Relaxed structures from a DFT study of CH4 adsorbed on Ir(111)

They can include metastable forms and reference structures, such as a clean host or a free molecule. Learned potentials proposed many of the starting structures, and made any amorphous part.

A slab (CH4Ir96), relaxed in rev-vdW-DF2 with the first 64 atoms held:
101
Lattice="10.9144 0 0 -5.4572 9.4522 0 0 0 30" pbc="T T F"
Ir 1.364 0.788 6
Ir 4.093 0.788 6
Ir 6.822 0.788 6
Ir 9.55 0.788 6
Ir 0 3.151 6
Ir 2.729 3.151 6
Ir 5.457 3.151 6
Ir 8.186 3.151 6
Ir -1.364 5.514 6
Ir 1.364 5.514 6
Ir 4.093 5.514 6
Ir 6.822 5.514 6
Ir -2.729 7.877 6
Ir 0 7.877 6
Ir 2.729 7.877 6
Ir 5.457 7.877 6
Ir 0 0 8.228
Ir 2.729 0 8.228
Ir 5.457 0 8.228
Ir 8.186 0 8.228
Ir -1.364 2.363 8.228
Ir 1.364 2.363 8.228
Ir 4.093 2.363 8.228
Ir 6.822 2.363 8.228
Ir -2.729 4.726 8.228
Ir 0 4.726 8.228
Ir 2.729 4.726 8.228
Ir 5.457 4.726 8.228
Ir -4.093 7.089 8.228
Ir -1.364 7.089 8.228
Ir 1.364 7.089 8.228
Ir 4.093 7.089 8.228
Ir 0 1.575 10.456
Ir 2.729 1.575 10.456
Ir 5.457 1.575 10.456
Ir 8.186 1.575 10.456
Ir -1.364 3.938 10.456
Ir 1.364 3.938 10.456
Ir 4.093 3.938 10.456
Ir 6.822 3.938 10.456
Ir -2.729 6.301 10.456
Ir 0 6.301 10.456
Ir 2.729 6.301 10.456
Ir 5.457 6.301 10.456
Ir -4.093 8.665 10.456
Ir -1.364 8.665 10.456
Ir 1.364 8.665 10.456
Ir 4.093 8.665 10.456
Ir 1.364 0.788 12.684
Ir 4.093 0.788 12.684
Ir 6.822 0.788 12.684
Ir 9.55 0.788 12.684
Ir 0 3.151 12.684
Ir 2.729 3.151 12.684
Ir 5.457 3.151 12.684
Ir 8.186 3.151 12.684
Ir -1.364 5.514 12.684
Ir 1.364 5.514 12.684
Ir 4.093 5.514 12.684
Ir 6.822 5.514 12.684
Ir -2.729 7.877 12.684
Ir 0 7.877 12.684
Ir 2.729 7.877 12.684
Ir 5.457 7.877 12.684
Ir -1.361 2.361 14.903
Ir 1.368 2.361 14.903
Ir 4.097 2.361 14.902
Ir 6.825 2.361 14.903
Ir -2.725 4.723 14.903
Ir 0.004 4.724 14.903
Ir 2.733 4.724 14.903
Ir 5.461 4.723 14.902
Ir -4.089 7.087 14.902
Ir -1.36 7.087 14.903
Ir 1.368 7.087 14.903
Ir 4.097 7.087 14.902
Ir -5.453 9.45 14.902
Ir -2.725 9.45 14.903
Ir 0.004 9.45 14.903
Ir 2.732 9.45 14.902
Ir 0.012 1.569 17.084
Ir 2.741 1.569 17.085
Ir 5.47 1.568 17.085
Ir 8.199 1.568 17.085
Ir -1.352 3.931 17.085
Ir 1.377 3.931 17.085
Ir 4.106 3.931 17.085
Ir 6.834 3.931 17.085
Ir -2.715 6.293 17.084
Ir 0.013 6.294 17.085
Ir 2.741 6.294 17.085
Ir 5.469 6.293 17.084
Ir -4.08 8.658 17.085
Ir -1.351 8.657 17.085
Ir 1.377 8.657 17.085
Ir 4.105 8.657 17.084
H -4.037 8.66 20.096
H 6.098 7.082 20.431
H 5.122 8.585 20.446
C 6.101 8.15 20.684
H -4.602 8.278 21.752

A slab (CH4Ir96), relaxed in rev-vdW-DF2 with the first 64 atoms held:
101
Lattice="10.9144 0 0 -5.4572 9.4522 0 0 0 30" pbc="T T F"
Ir 1.364 0.788 6
Ir 4.093 0.788 6
Ir 6.822 0.788 6
Ir 9.55 0.788 6
Ir 0 3.151 6
Ir 2.729 3.151 6
Ir 5.457 3.151 6
Ir 8.186 3.151 6
Ir -1.364 5.514 6
Ir 1.364 5.514 6
Ir 4.093 5.514 6
Ir 6.822 5.514 6
Ir -2.729 7.877 6
Ir 0 7.877 6
Ir 2.729 7.877 6
Ir 5.457 7.877 6
Ir 0 0 8.228
Ir 2.729 0 8.228
Ir 5.457 0 8.228
Ir 8.186 0 8.228
Ir -1.364 2.363 8.228
Ir 1.364 2.363 8.228
Ir 4.093 2.363 8.228
Ir 6.822 2.363 8.228
Ir -2.729 4.726 8.228
Ir 0 4.726 8.228
Ir 2.729 4.726 8.228
Ir 5.457 4.726 8.228
Ir -4.093 7.089 8.228
Ir -1.364 7.089 8.228
Ir 1.364 7.089 8.228
Ir 4.093 7.089 8.228
Ir 0 1.575 10.456
Ir 2.729 1.575 10.456
Ir 5.457 1.575 10.456
Ir 8.186 1.575 10.456
Ir -1.364 3.938 10.456
Ir 1.364 3.938 10.456
Ir 4.093 3.938 10.456
Ir 6.822 3.938 10.456
Ir -2.729 6.301 10.456
Ir 0 6.301 10.456
Ir 2.729 6.301 10.456
Ir 5.457 6.301 10.456
Ir -4.093 8.665 10.456
Ir -1.364 8.665 10.456
Ir 1.364 8.665 10.456
Ir 4.093 8.665 10.456
Ir 1.364 0.788 12.684
Ir 4.093 0.788 12.684
Ir 6.822 0.788 12.684
Ir 9.55 0.788 12.684
Ir 0 3.151 12.684
Ir 2.729 3.151 12.684
Ir 5.457 3.151 12.684
Ir 8.186 3.151 12.684
Ir -1.364 5.514 12.684
Ir 1.364 5.514 12.684
Ir 4.093 5.514 12.684
Ir 6.822 5.514 12.684
Ir -2.729 7.877 12.684
Ir 0 7.877 12.684
Ir 2.729 7.877 12.684
Ir 5.457 7.877 12.684
Ir -1.36 2.361 14.903
Ir 1.368 2.361 14.903
Ir 4.097 2.36 14.902
Ir 6.826 2.361 14.903
Ir -2.725 4.724 14.903
Ir 0.004 4.724 14.903
Ir 2.733 4.724 14.903
Ir 5.461 4.724 14.903
Ir -4.089 7.087 14.903
Ir -1.36 7.087 14.903
Ir 1.368 7.087 14.902
Ir 4.097 7.087 14.902
Ir -5.453 9.45 14.903
Ir -2.724 9.45 14.902
Ir 0.004 9.45 14.903
Ir 2.732 9.45 14.902
Ir 0.013 1.568 17.085
Ir 2.741 1.568 17.085
Ir 5.47 1.568 17.085
Ir 8.199 1.568 17.085
Ir -1.352 3.931 17.085
Ir 1.377 3.931 17.085
Ir 4.105 3.931 17.084
Ir 6.835 3.93 17.085
Ir -2.715 6.294 17.085
Ir 0.013 6.294 17.085
Ir 2.74 6.294 17.084
Ir 5.471 6.293 17.085
Ir -4.08 8.658 17.085
Ir -1.352 8.657 17.085
Ir 1.378 8.657 17.085
Ir 4.106 8.658 17.084
H 5.434 6.239 20.099
H 3.672 6.155 20.408
H 4.519 7.733 20.477
C 4.606 6.659 20.687
H 4.805 6.505 21.755

A slab (CH4Ir96), relaxed in rev-vdW-DF2 with the first 64 atoms held:
101
Lattice="10.9144 0 0 -5.4572 9.4522 0 0 0 30" pbc="T T F"
Ir 1.364 0.788 6
Ir 4.093 0.788 6
Ir 6.822 0.788 6
Ir 9.55 0.788 6
Ir 0 3.151 6
Ir 2.729 3.151 6
Ir 5.457 3.151 6
Ir 8.186 3.151 6
Ir -1.364 5.514 6
Ir 1.364 5.514 6
Ir 4.093 5.514 6
Ir 6.822 5.514 6
Ir -2.729 7.877 6
Ir 0 7.877 6
Ir 2.729 7.877 6
Ir 5.457 7.877 6
Ir 0 0 8.228
Ir 2.729 0 8.228
Ir 5.457 0 8.228
Ir 8.186 0 8.228
Ir -1.364 2.363 8.228
Ir 1.364 2.363 8.228
Ir 4.093 2.363 8.228
Ir 6.822 2.363 8.228
Ir -2.729 4.726 8.228
Ir 0 4.726 8.228
Ir 2.729 4.726 8.228
Ir 5.457 4.726 8.228
Ir -4.093 7.089 8.228
Ir -1.364 7.089 8.228
Ir 1.364 7.089 8.228
Ir 4.093 7.089 8.228
Ir 0 1.575 10.456
Ir 2.729 1.575 10.456
Ir 5.457 1.575 10.456
Ir 8.186 1.575 10.456
Ir -1.364 3.938 10.456
Ir 1.364 3.938 10.456
Ir 4.093 3.938 10.456
Ir 6.822 3.938 10.456
Ir -2.729 6.301 10.456
Ir 0 6.301 10.456
Ir 2.729 6.301 10.456
Ir 5.457 6.301 10.456
Ir -4.093 8.665 10.456
Ir -1.364 8.665 10.456
Ir 1.364 8.665 10.456
Ir 4.093 8.665 10.456
Ir 1.364 0.788 12.684
Ir 4.093 0.788 12.684
Ir 6.822 0.788 12.684
Ir 9.55 0.788 12.684
Ir 0 3.151 12.684
Ir 2.729 3.151 12.684
Ir 5.457 3.151 12.684
Ir 8.186 3.151 12.684
Ir -1.364 5.514 12.684
Ir 1.364 5.514 12.684
Ir 4.093 5.514 12.684
Ir 6.822 5.514 12.684
Ir -2.729 7.877 12.684
Ir 0 7.877 12.684
Ir 2.729 7.877 12.684
Ir 5.457 7.877 12.684
Ir -1.36 2.361 14.902
Ir 1.368 2.361 14.903
Ir 4.097 2.361 14.903
Ir 6.826 2.361 14.903
Ir -2.725 4.724 14.903
Ir 0.004 4.723 14.902
Ir 2.733 4.723 14.903
Ir 5.461 4.724 14.903
Ir -4.089 7.087 14.903
Ir -1.36 7.087 14.902
Ir 1.368 7.087 14.903
Ir 4.097 7.087 14.903
Ir -5.453 9.45 14.903
Ir 0.004 9.45 14.902
Ir 2.733 9.45 14.903
Ir -2.725 9.45 14.902
Ir 0.013 1.568 17.085
Ir 2.742 1.568 17.085
Ir 5.47 1.569 17.084
Ir 8.199 1.569 17.085
Ir -1.351 3.931 17.085
Ir 1.377 3.931 17.085
Ir 4.106 3.931 17.085
Ir 6.834 3.931 17.085
Ir -2.716 6.294 17.085
Ir 0.012 6.293 17.084
Ir 2.742 6.293 17.084
Ir 5.47 6.294 17.085
Ir -4.08 8.657 17.085
Ir -1.352 8.657 17.084
Ir 1.378 8.658 17.085
Ir 4.106 8.657 17.085
H 1.406 8.666 20.087
H 0.638 7.088 20.448
H -0.348 8.585 20.443
C 0.635 8.16 20.685
H 0.849 8.305 21.751

A slab (CH4Ir96), relaxed in rev-vdW-DF2 with the first 64 atoms held:
101
Lattice="10.9144 0 0 -5.4572 9.4522 0 0 0 30" pbc="T T F"
Ir 1.364 0.788 6
Ir 4.093 0.788 6
Ir 6.822 0.788 6
Ir 9.55 0.788 6
Ir 0 3.151 6
Ir 2.729 3.151 6
Ir 5.457 3.151 6
Ir 8.186 3.151 6
Ir -1.364 5.514 6
Ir 1.364 5.514 6
Ir 4.093 5.514 6
Ir 6.822 5.514 6
Ir -2.729 7.877 6
Ir 0 7.877 6
Ir 2.729 7.877 6
Ir 5.457 7.877 6
Ir 0 0 8.228
Ir 2.729 0 8.228
Ir 5.457 0 8.228
Ir 8.186 0 8.228
Ir -1.364 2.363 8.228
Ir 1.364 2.363 8.228
Ir 4.093 2.363 8.228
Ir 6.822 2.363 8.228
Ir -2.729 4.726 8.228
Ir 0 4.726 8.228
Ir 2.729 4.726 8.228
Ir 5.457 4.726 8.228
Ir -4.093 7.089 8.228
Ir -1.364 7.089 8.228
Ir 1.364 7.089 8.228
Ir 4.093 7.089 8.228
Ir 0 1.575 10.456
Ir 2.729 1.575 10.456
Ir 5.457 1.575 10.456
Ir 8.186 1.575 10.456
Ir -1.364 3.938 10.456
Ir 1.364 3.938 10.456
Ir 4.093 3.938 10.456
Ir 6.822 3.938 10.456
Ir -2.729 6.301 10.456
Ir 0 6.301 10.456
Ir 2.729 6.301 10.456
Ir 5.457 6.301 10.456
Ir -4.093 8.665 10.456
Ir -1.364 8.665 10.456
Ir 1.364 8.665 10.456
Ir 4.093 8.665 10.456
Ir 1.364 0.788 12.684
Ir 4.093 0.788 12.684
Ir 6.822 0.788 12.684
Ir 9.55 0.788 12.684
Ir 0 3.151 12.684
Ir 2.729 3.151 12.684
Ir 5.457 3.151 12.684
Ir 8.186 3.151 12.684
Ir -1.364 5.514 12.684
Ir 1.364 5.514 12.684
Ir 4.093 5.514 12.684
Ir 6.822 5.514 12.684
Ir -2.729 7.877 12.684
Ir 0 7.877 12.684
Ir 2.729 7.877 12.684
Ir 5.457 7.877 12.684
Ir -1.36 2.361 14.903
Ir 1.368 2.361 14.903
Ir 4.097 2.361 14.903
Ir 6.826 2.361 14.903
Ir -2.725 4.724 14.903
Ir 0.004 4.724 14.903
Ir 2.733 4.724 14.902
Ir 5.462 4.724 14.902
Ir -4.089 7.087 14.903
Ir -1.361 7.087 14.902
Ir 1.368 7.087 14.903
Ir 4.097 7.087 14.902
Ir -5.453 9.45 14.903
Ir -2.725 9.449 14.902
Ir 0.004 9.45 14.903
Ir 2.733 9.45 14.903
Ir 0.012 1.567 17.085
Ir 2.742 1.567 17.084
Ir 5.47 1.568 17.085
Ir 8.199 1.568 17.085
Ir -1.352 3.931 17.085
Ir 1.376 3.931 17.085
Ir 4.107 3.931 17.084
Ir 6.834 3.931 17.085
Ir -2.716 6.294 17.085
Ir 0.013 6.295 17.085
Ir 2.742 6.295 17.084
Ir 5.47 6.294 17.085
Ir -4.08 8.657 17.085
Ir -1.352 8.657 17.085
Ir 1.377 8.657 17.085
Ir 4.106 8.657 17.085
H 1.356 3.942 20.068
H 3.093 3.714 20.442
H 2.381 5.358 20.46
C 2.196 4.299 20.681
H 1.947 4.179 21.742

A slab (CH4Ir96), relaxed in rev-vdW-DF2 with the first 64 atoms held:
101
Lattice="10.9144 0 0 -5.4572 9.4522 0 0 0 30" pbc="T T F"
Ir 1.364 0.788 6
Ir 4.093 0.788 6
Ir 6.822 0.788 6
Ir 9.55 0.788 6
Ir 0 3.151 6
Ir 2.729 3.151 6
Ir 5.457 3.151 6
Ir 8.186 3.151 6
Ir -1.364 5.514 6
Ir 1.364 5.514 6
Ir 4.093 5.514 6
Ir 6.822 5.514 6
Ir -2.729 7.877 6
Ir 0 7.877 6
Ir 2.729 7.877 6
Ir 5.457 7.877 6
Ir 0 0 8.228
Ir 2.729 0 8.228
Ir 5.457 0 8.228
Ir 8.186 0 8.228
Ir -1.364 2.363 8.228
Ir 1.364 2.363 8.228
Ir 4.093 2.363 8.228
Ir 6.822 2.363 8.228
Ir -2.729 4.726 8.228
Ir 0 4.726 8.228
Ir 2.729 4.726 8.228
Ir 5.457 4.726 8.228
Ir -4.093 7.089 8.228
Ir -1.364 7.089 8.228
Ir 1.364 7.089 8.228
Ir 4.093 7.089 8.228
Ir 0 1.575 10.456
Ir 2.729 1.575 10.456
Ir 5.457 1.575 10.456
Ir 8.186 1.575 10.456
Ir -1.364 3.938 10.456
Ir 1.364 3.938 10.456
Ir 4.093 3.938 10.456
Ir 6.822 3.938 10.456
Ir -2.729 6.301 10.456
Ir 0 6.301 10.456
Ir 2.729 6.301 10.456
Ir 5.457 6.301 10.456
Ir -4.093 8.665 10.456
Ir -1.364 8.665 10.456
Ir 1.364 8.665 10.456
Ir 4.093 8.665 10.456
Ir 1.364 0.788 12.684
Ir 4.093 0.788 12.684
Ir 6.822 0.788 12.684
Ir 9.55 0.788 12.684
Ir 0 3.151 12.684
Ir 2.729 3.151 12.684
Ir 5.457 3.151 12.684
Ir 8.186 3.151 12.684
Ir -1.364 5.514 12.684
Ir 1.364 5.514 12.684
Ir 4.093 5.514 12.684
Ir 6.822 5.514 12.684
Ir -2.729 7.877 12.684
Ir 0 7.877 12.684
Ir 2.729 7.877 12.684
Ir 5.457 7.877 12.684
Ir -1.36 2.361 14.902
Ir 1.368 2.361 14.903
Ir 4.097 2.361 14.903
Ir 6.826 2.361 14.903
Ir -2.725 4.724 14.903
Ir 0.004 4.723 14.902
Ir 2.733 4.723 14.902
Ir 5.461 4.724 14.903
Ir -4.089 7.087 14.903
Ir -1.36 7.087 14.902
Ir 1.368 7.087 14.902
Ir 4.097 7.087 14.903
Ir -5.453 9.45 14.902
Ir 0.004 9.45 14.903
Ir 2.733 9.45 14.903
Ir -2.725 9.45 14.902
Ir 0.013 1.568 17.085
Ir 2.741 1.568 17.085
Ir 5.47 1.569 17.085
Ir 8.199 1.569 17.085
Ir -1.352 3.931 17.085
Ir 1.377 3.931 17.085
Ir 4.106 3.931 17.085
Ir 6.834 3.931 17.085
Ir -2.716 6.294 17.085
Ir 0.012 6.293 17.084
Ir 2.742 6.293 17.084
Ir 5.47 6.294 17.085
Ir -4.08 8.657 17.085
Ir -1.352 8.657 17.084
Ir 1.377 8.658 17.085
Ir 4.106 8.657 17.085
H 1.446 8.693 20.072
H 1.301 6.949 20.454
H -0.152 7.996 20.484
C 0.924 7.95 20.693
H 1.106 8.173 21.752
